Relaxed structures: Fe3Sn2 with Bi on 2 of 8 Sn sites

The cell and atoms relaxed within their starting symmetry. The learned potential PET-MAD chose the sites of any additives.

The crystal (Bi2Fe12Sn6), relaxed in r2SCAN:
{"group": "C2/m", "cell": {"a": 13.52, "b": 5.433, "c": 9.409, "beta": 103.48}, "sites": [["Bi", "4i", 0.1443, 0, 0.0479], ["Fe", "4i", 0.1723, 0, 0.5633], ["Fe", "4i", 0.1731, 0.5, 0.0688], ["Fe", "8j", 0.1722, 0.2652, 0.3087], ["Fe", "8j", 0.1733, 0.2413, 0.799], ["Sn", "4i", 0.0042, 0, 0.3378], ["Sn", "4i", 0.0056, 0.5, 0.8312], ["Sn", "4i", 0.1539, 0.5, 0.5518]]}
